Relaxed surfaces of CdSb2S4 (C2/m)

Miller indices refer to the conventional cell with roughly a = 13.2 Å, b = 3.9 Å, c = 15.8 Å, beta = 114.5°. A slab's termination, or an adsorbate's site, needn't be the most stable one. Unless it was free, the lattice is the bulk crystal's, which may come from another functional.

A (001) slab (2 Cd, 8 S and 4 Sb atoms), relaxed in r2SCAN with the first 4 atoms held:
14
Lattice="3.8718 0 0 1.9359 6.5784 0 0 0 26.3118" pbc="T T F"
Sb 3.872 2.459 11.368
S 1.936 0.824 11.953
S 1.936 4.002 14.219
Sb 3.872 5.591 14.895
S 3.872 5.209 7.141
Sb 1.936 3.614 7.761
S 3.872 1.609 9.057
Cd 3.872 6.326 9.538
S 1.936 4.433 10.068
S 3.872 1.016 16.179
Cd 1.936 2.887 16.675
S 3.872 4.707 17.195
Sb 3.872 0.188 18.486
S 1.936 1.767 19.112

A (101) slab (6 Cd, 24 S and 12 Sb atoms), relaxed in r2SCAN:
42
Lattice="3.8718 0 0 0 24.5438 0 0 0 28.0956" pbc="T T F"
Sb 0 15.653 7.116
S 1.936 17.226 7.575
S 0 2.84 8.559
S 1.936 6.556 8.667
S 0 14.584 9.241
Cd 1.936 4.16 9.794
Sb 0 0.915 9.957
Sb 0 7.352 10.183
Cd 1.936 16.066 10.264
S 0 17.943 10.955
Sb 1.936 20.264 11.039
S 0 5.235 11.41
S 0 21.945 11.447
S 1.936 1.619 11.452
S 1.936 8.106 12.469
S 1.936 15.607 12.847
S 0 11.608 12.872
Sb 0 17.266 13.316
S 1.936 19.638 13.404
Sb 1.936 5.987 13.714
Cd 0 9.193 14.048
Cd 0 21.464 14.048
Sb 1.936 12.398 14.381
S 1.936 23.291 14.692
Sb 0 1.119 14.78
S 1.936 2.778 15.249
S 0 6.777 15.224
S 1.936 10.279 15.627
S 1.936 16.766 16.643
S 0 20.984 16.649
S 0 13.15 16.686
S 0 0.442 17.141
Sb 1.936 22.665 17.057
Cd 1.936 2.319 17.831
Sb 0 11.034 17.912
Sb 0 17.47 18.138
Cd 1.936 14.225 18.301
S 0 3.801 18.855
S 1.936 11.829 19.429
S 0 15.545 19.537
S 1.936 1.159 20.521
Sb 0 2.732 20.98

A (20-3) slab (6 Cd, 24 S and 12 Sb atoms), relaxed in r2SCAN with the first 25 atoms held:
42
Lattice="3.8718 0 0 -1.9359 19.1637 0 0 0 31.5241" pbc="T T F"
S 0 11.211 12.064
S 0 1.334 12.372
S 1.936 7.817 13.03
Sb 0 13.5 12.982
Sb 0 18.217 13.03
Cd 1.936 10.327 13.808
S 1.936 16.649 13.754
S 1.936 4.004 13.863
Sb 0 2.436 14.587
Sb 0 7.153 14.635
S 1.936 12.836 14.587
S 1.936 0.156 15.244
S 0 9.443 15.553
Cd 1.936 17.699 16.245
S 1.936 6.792 16.937
S 0 16.079 17.246
S 0 3.399 17.904
Sb 1.936 9.082 17.856
Sb 1.936 13.799 17.904
S 0 12.231 18.627
Cd 0 5.908 18.682
S 1.936 18.749 18.737
Sb 1.936 2.734 19.509
S 0 8.418 19.46
Sb 0 17.182 19.46
S 1.936 15.455 7.163
S 0 11.951 8.126
Sb 1.936 17.616 8.13
Sb 0.001 3.348 8.218
S 1.937 1.787 8.746
Cd 0 14.485 8.727
S -0.001 17.178 9.719
Sb 1.936 11.459 9.777
S 0 4.49 10.288
S 1.936 13.782 10.588
Cd 1.936 3.046 11.409
S 1.936 14.925 20.097
S 1.937 4.901 20.431
Cd 0 13.191 21.088
S 1.936 11.884 22.321
S 0 14.745 23.575
Sb 1.936 13.258 24.26
